Relaxed structures: Cmcm ZrSi2(010) on P63mc AlN(11-20)

2 cells of ZrSi2(010) on 1 of AlN(11-20), with [10-1] along [0001]; the film is strained by +3.4% and −4.3% in the plane and +0.8% along its normal. The learned potential PET-MAD placed the film on the substrate, for up to three pairs of terminations. DFT then relaxed up to 6 Å on each side of the interface, with the rest of the substrate held and the rest of the film rigid, and the same atoms of each slab alone.

The strained slab of Cmcm ZrSi2(010) alone (16 Si and 8 Zr atoms), relaxed in r2SCAN+rVV10:
24
Lattice="4.9718 0 0 0 5.3721 0 0 0 25.6" pbc="T T F"
Zr 0.327 1.338 6.47
Zr 2.813 4.024 6.47
Si 2.813 1.337 6.952
Si 0.327 4.023 6.952
Si 4.055 2.68 8.574
Si 1.569 5.366 8.574
Zr 1.569 2.68 9.482
Zr 4.055 5.366 9.482
Si 0.326 1.339 11.615
Si 2.812 1.334 11.618
Si 0.326 4.02 11.618
Si 2.812 4.025 11.615
Zr 4.051 2.682 13.759
Zr 1.565 5.368 13.759
Si 1.565 2.682 14.583
Si 4.051 5.367 14.583
Si 0.32 1.339 16.116
Si 2.805 4.025 16.116
Zr 2.811 1.337 16.907
Zr 0.325 4.022 16.907
Si 4.109 0.105 19.085
Si 4.114 2.566 19.082
Si 1.624 2.791 19.085
Si 1.628 5.252 19.082

The interface (24 Al, 24 N, 16 Si and 8 Zr atoms), relaxed in r2SCAN+rVV10:
72
Lattice="4.9718 0 0 0 5.3721 0 0 0 44.8" pbc="T T F"
N 3.107 0.896 6.619
N 0.623 4.478 6.62
Al 4.869 0.734 6.79
Al 2.385 4.64 6.787
N 0.591 1.79 8.139
Al 2.488 1.804 8.102
Al 0.001 3.568 8.101
N 3.077 3.582 8.137
N 3.063 0.905 9.695
Al 4.963 0.891 9.714
N 0.577 4.468 9.694
Al 2.478 4.482 9.713
N 0.582 1.79 11.247
Al 2.478 1.794 11.249
N 3.068 3.582 11.246
Al 4.963 3.579 11.249
N 3.066 0.895 12.796
Al 4.963 0.895 12.796
N 0.58 4.477 12.796
Al 2.478 4.477 12.796
N 0.58 1.791 14.346
Al 2.478 1.791 14.346
N 3.066 3.581 14.346
Al 4.963 3.581 14.346
N 3.066 0.895 15.897
Al 4.963 0.895 15.897
N 0.58 4.477 15.897
Al 2.478 4.477 15.897
N 0.58 1.791 17.448
Al 2.478 1.791 17.448
N 3.066 3.581 17.448
Al 4.963 3.581 17.448
N 3.067 0.899 18.996
Al 4.965 0.895 19.005
N 0.581 4.475 18.996
Al 2.479 4.479 19.004
Al 2.478 1.802 20.542
Al 4.962 3.575 20.541
N 0.582 1.785 20.565
N 3.065 3.592 20.566
N 3.082 0.908 22.077
Al 4.967 0.873 22.126
N 0.586 4.47 22.077
Al 2.47 4.508 22.123
Al 2.504 1.813 23.602
Al 4.97 3.559 23.598
N 0.616 1.762 23.655
N 3.075 3.62 23.661
Si 0.346 1.562 25.512
Si 2.883 4.114 25.465
Si 2.966 1.115 25.798
Si 0.504 4.087 25.833
Zr 1.78 2.621 27.724
Zr 4.263 5.316 27.828
Si 4.272 2.623 28.627
Si 1.778 5.309 28.645
Si 3.022 1.284 30.158
Si 0.536 3.97 30.158
Zr 0.538 1.286 30.986
Zr 3.023 3.972 30.986
Si 1.781 2.629 33.126
Si 4.267 2.624 33.13
Si 1.782 5.311 33.13
Si 4.267 5.316 33.126
Zr 3.021 1.285 35.245
Zr 0.535 3.971 35.245
Si 0.535 1.284 36.177
Si 3.021 3.97 36.177
Si 1.778 2.627 37.829
Si 4.264 5.313 37.829
Zr 4.263 2.627 38.229
Zr 1.778 5.313 38.229

The strained slab of Cmcm ZrSi2(010) alone (16 Si and 8 Zr atoms), relaxed in r2SCAN+rVV10:
24
Lattice="4.9718 0 0 0 5.3721 0 0 0 25.6" pbc="T T F"
Si 0.526 1.201 6.481
Si 3.02 1.439 6.475
Si 3.013 3.883 6.479
Si 0.536 4.124 6.478
Zr 1.718 2.668 8.709
Zr 4.204 5.354 8.708
Si 4.2 2.671 9.465
Si 1.714 5.357 9.465
Si 2.957 1.324 11.016
Si 0.471 4.011 11.016
Zr 0.472 1.326 11.844
Zr 2.958 4.012 11.844
Si 1.716 2.67 13.983
Si 4.202 2.665 13.987
Si 1.716 5.351 13.987
Si 4.202 5.356 13.983
Zr 2.956 1.325 16.102
Zr 0.47 4.011 16.102
Si 0.47 1.325 17.035
Si 2.956 4.011 17.035
Si 1.713 2.668 18.687
Si 4.199 5.354 18.687
Zr 4.198 2.667 19.087
Zr 1.712 5.353 19.087

The interface (24 Al, 24 N, 16 Si and 8 Zr atoms), relaxed in r2SCAN+rVV10:
72
Lattice="4.9718 0 0 0 5.3721 0 0 0 46.08" pbc="T T F"
N 3.107 0.896 6.867
N 0.623 4.478 6.867
Al 4.869 0.734 7.038
Al 2.385 4.64 7.035
Al 2.488 1.804 8.35
Al 0.001 3.568 8.349
N 0.591 1.79 8.387
N 3.077 3.582 8.385
N 3.063 0.905 9.943
N 0.577 4.468 9.942
Al 4.963 0.891 9.962
Al 2.478 4.482 9.961
N 0.582 1.79 11.495
Al 2.478 1.794 11.497
N 3.068 3.582 11.494
Al 4.963 3.579 11.497
N 3.066 0.895 13.043
Al 4.963 0.895 13.043
N 0.58 4.477 13.043
Al 2.478 4.477 13.043
N 0.58 1.791 14.594
Al 2.478 1.791 14.594
N 3.066 3.581 14.594
Al 4.963 3.581 14.594
N 3.066 0.895 16.145
Al 4.963 0.895 16.145
N 0.58 4.477 16.145
Al 2.478 4.477 16.145
N 0.58 1.791 17.696
Al 2.478 1.791 17.696
N 3.066 3.581 17.696
Al 4.963 3.581 17.696
Al 4.965 0.894 19.244
Al 2.479 4.478 19.244
N 3.067 0.897 19.252
N 0.582 4.475 19.252
N 0.585 1.789 20.794
Al 2.481 1.796 20.806
N 3.071 3.584 20.794
Al 4.966 3.577 20.806
Al 4.964 0.881 22.33
Al 2.478 4.491 22.331
N 3.081 0.891 22.36
N 0.595 4.481 22.359
N 0.622 1.804 23.811
N 3.107 3.567 23.809
Al 2.532 1.759 23.945
Al 0.045 3.614 23.944
Si 0.334 1.381 25.538
Si 2.844 3.977 25.544
Zr 2.872 1.3 26.883
Zr 0.399 4.071 26.882
Si 4.121 0.004 28.987
Si 1.633 2.689 28.986
Si 4.119 2.681 28.989
Si 1.635 5.366 29
Zr 0.391 1.343 31.162
Zr 2.877 4.029 31.162
Si 2.876 1.342 31.985
Si 0.391 4.028 31.985
Si 4.121 2.683 33.511
Si 1.635 5.369 33.511
Zr 1.636 2.685 34.339
Zr 4.122 5.371 34.339
Si 0.392 1.349 36.485
Si 2.879 1.335 36.49
Si 0.393 4.021 36.49
Si 2.878 4.035 36.485
Zr 4.112 2.684 38.607
Zr 1.627 5.37 38.607
Si 1.625 2.683 39.252
Si 4.111 5.369 39.252

The strained slab of Cmcm ZrSi2(010) alone (16 Si and 8 Zr atoms), relaxed in r2SCAN+rVV10:
24
Lattice="4.9718 0 0 0 5.3721 0 0 0 26.88" pbc="T T F"
Si 0.492 1.343 6.924
Si 2.978 4.029 6.924
Zr 2.978 1.343 7.562
Zr 0.492 4.029 7.562
Si 4.222 0.002 9.7
Si 1.736 2.688 9.7
Si 4.222 2.685 9.701
Si 1.736 5.371 9.701
Zr 0.495 1.344 11.851
Zr 2.981 4.03 11.851
Si 2.981 1.344 12.674
Si 0.495 4.03 12.674
Si 4.226 2.685 14.2
Si 1.74 5.371 14.2
Zr 4.227 0 15.028
Zr 1.741 2.686 15.028
Si 0.497 1.35 17.174
Si 2.984 1.336 17.179
Si 0.498 4.022 17.179
Si 2.983 4.036 17.174
Zr 4.217 2.685 19.296
Zr 1.732 5.371 19.296
Si 1.73 2.684 19.941
Si 4.216 5.37 19.941
